Relaxed structures: Fm-3m CaS(100) on P4/nmm PrOCl(001)

1 cell of CaS(100) on 1 of PrOCl(001), with [01-1] along [100]; the film is strained by +1.2% and +1.2% in the plane and −0.2% along its normal. The learned potential PET-MAD placed the film on the substrate, for up to three pairs of terminations. DFT then relaxed up to 6 Å on each side of the interface, with the rest of the substrate held and the rest of the film rigid, and the same atoms of each slab alone.

The interface (7 Ca, 6 Cl, 6 O, 6 Pr and 7 S atoms), relaxed in r2SCAN+rVV10:
32
Lattice="4.0679 0 0 0 4.0679 0 0 0 51.84" pbc="T T F"
Cl 2.034 0.002 6.654
Pr 0.004 2.033 8.078
O 0.006 0.001 9.307
O 2.038 2.034 9.305
Pr 2.035 0.001 10.528
Cl 0 2.034 11.902
Cl 2.034 0 13.649
Pr 0 2.034 14.979
O 0 0 16.178
O 2.034 2.034 16.178
Pr 2.034 0 17.377
Cl 0 2.034 18.706
Cl 2.034 0 20.453
Pr 0.002 2.034 21.794
O 0.002 0 23.002
O 2.036 2.034 23.002
Pr 2.037 0 24.212
Cl 0.003 2.034 25.461
S 2.041 0 28.033
Ca 0.007 2.033 28.18
Ca 2.042 4.067 30.909
S 0.008 2.034 30.953
Ca 0.008 2.033 33.759
S 2.042 4.067 33.759
S 0.008 2.033 36.596
Ca 2.042 4.067 36.596
Ca 0.008 2.033 39.432
S 2.042 4.067 39.432
S 0.007 2.033 42.245
Ca 2.044 4.067 42.28
Ca 0.011 2.031 45.025
S 2.044 4.066 45.107

The strained slab of Fm-3m CaS(100) alone (7 Ca and 7 S atoms), relaxed in r2SCAN+rVV10:
14
Lattice="4.0679 0 0 0 4.0679 0 0 0 30.24" pbc="T T F"
S 2.045 4.067 6.606
Ca 0.012 2.033 6.701
Ca 2.045 0 9.444
S 0.011 2.034 9.466
S 2.045 0.001 12.283
Ca 0.011 2.035 12.283
Ca 2.045 0.001 15.12
S 0.011 2.035 15.12
S 2.045 0.001 17.957
Ca 0.011 2.035 17.957
Ca 2.047 0.001 20.804
S 0.011 2.034 20.769
Ca 0.014 2.032 23.549
S 2.047 4.067 23.631
